Relaxed point defects in Sc4Ti9C11 (C2/m)

Each is one defect in a periodic cell, named by the atoms that it adds and removes. Nearby atoms may have rearranged, and its site needn't be the most stable one. Unless it was free, the lattice is the bulk crystal's, which may come from another functional.

One interstitial H atom (C33HSc12Ti27, net moment 4.1 μB), relaxed in r2SCAN with the lattice free:
73
Lattice="5.5098 0 -17.6996 -0.3636 -4.6595 17.6994 0.7272 0 -35.3988" pbc="T T T"
C 5.822 -1.537 -42.958
Sc 4.08 -1.537 -39.63
C 4.835 -1.537 -37.414
Ti 5.871 -4.645 -35.4
Ti 5.868 -1.537 -35.407
C 4.449 -3.09 -34.745
Ti 3.032 -1.537 -34.177
Sc 5.498 -3.084 -32.721
H 3.972 -1.537 -32.074
C 1.128 -1.537 -30.529
Ti 5.014 -4.644 -29.691
Ti 5.015 -1.537 -29.69
C 3.596 -3.088 -29.195
Ti 2.207 -1.537 -28.513
Ti 4.518 -3.09 -27.184
C 3.12 -4.643 -26.565
C 3.12 -1.537 -26.565
Ti 1.721 -3.09 -25.946
C 5.459 -3.09 -25.259
Ti 4.032 -4.644 -24.618
Ti 4.032 -1.537 -24.618
C 2.644 -3.09 -23.937
Ti 1.225 -1.537 -23.438
C 5.114 -4.643 -22.595
C 5.114 -1.537 -22.596
Sc 3.717 -3.09 -21.932
Sc 0.724 -3.091 -20.389
C 4.469 -3.09 -19.718
Ti 3.198 -4.646 -18.913
Ti 3.2 -1.537 -18.919
C 1.776 -3.091 -18.363
Ti 5.507 -3.088 -17.7
C 4.085 -1.537 -17.05
C 4.085 -4.644 -17.046
Ti 2.662 -3.088 -16.494
C 1.384 -4.642 -15.702
C 1.388 -1.537 -15.701
Sc 5.135 -4.649 -15.022
Sc 5.134 -1.537 -15.025
Sc 2.159 -4.648 -13.502
Sc 2.159 -1.537 -13.496
C 0.763 -3.09 -12.829
Ti 4.651 -3.09 -11.992
C 3.233 -4.645 -11.496
C 3.232 -1.537 -11.492
Ti 1.843 -3.091 -10.815
C 0.417 -4.643 -10.171
C 0.417 -1.537 -10.171
Ti 4.154 -4.643 -9.485
Ti 4.154 -1.537 -9.484
C 2.756 -3.091 -8.866
Ti 1.358 -4.643 -8.247
Ti 1.357 -1.537 -8.249
C 5.095 -4.643 -7.56
Ti 3.668 -3.09 -6.918
C 2.28 -4.643 -6.238
C 2.28 -1.537 -6.237
Ti 0.862 -3.09 -5.739
C 4.75 -3.09 -4.896
Sc 3.353 -4.643 -4.232
Sc 0.36 -4.643 -2.689
Sc 0.36 -1.537 -2.689
C 4.106 -4.643 -2.019
Ti 2.834 -3.088 -1.214
C 1.412 -4.643 -0.664
C 1.413 -1.537 -0.664
Ti 2.298 -4.645 1.205
C 1.021 -3.092 1.997
Sc 1.795 -3.085 4.197
C 0.4 -4.643 4.87
Ti 1.479 -4.643 6.884
C 0.053 -3.09 7.528
Ti 0.498 -4.643 11.96
